Crystal record: Ca2AsH (P4/mmm)

This crystal was derived from Mg2AsH (P4/mmm; itself a randomly generated crystal) by replacing Mg by Ca.

The DFT code relaxed the cell in PBEsol, with the DFT code's soft PAW datasets, plane waves to 420 eV, Gaussian smearing of 0.1 eV. That geometry also served for the hybrid HSE06+SOC. A copy was also relaxed with the machine-learned potential PET-OMAD-S.

Computing times, on virtual CPUs of a shared Intel Xeon (Granite Rapids) server
Method | k-points | One run
PBEsol | 9×9×10 | 10 s on 1 CPU
HSE06+SOC | 5×5×6 | 96 s on 6 CPUs
PET-OMAD-S | n/a | under 1 s on 1 CPU
One run is the wall time to compute the 4-atom cell from scratch, at fixed geometry with those k-points, plus any analysis of its bands, orbitals and charges, which differs between methods.

The HSE06+SOC k-mesh misses a band edge, which was reached by a step of 0.38 eV along the PBEsol bands.

The crystal is tetragonal, P4/mmm (No. 123), with a = 4.703 Å, c = 3.837 Å. Its sites are H 1a (0, 0, 0); Ca 2f (0, 1/2, 0); As 1d (1/2, 1/2, 1/2). Ca has 4 As at 3.03 and 2 H at 2.35 Å.

Property | PBEsol | HSE06+SOC | PET-OMAD-S
Band gap (eV) | 0.00 | 0.17 | n/a
Formation energy (eV/atom) | −0.923 | n/a | −0.931
Volume per atom (Å³) | 21.22 | n/a | 21.19
Bulk modulus (GPa) | 46 | n/a | 47
Shear modulus (GPa) | 33 | n/a | 32
Debye temperature from elasticity (K) | 393 | n/a | 387
Highest TO phonon at Γ (cm⁻¹) | 864 | n/a | 861

It has no band gap in PBEsol.

At 0 K, PBEsol finds no imaginary vibration at the zone centre.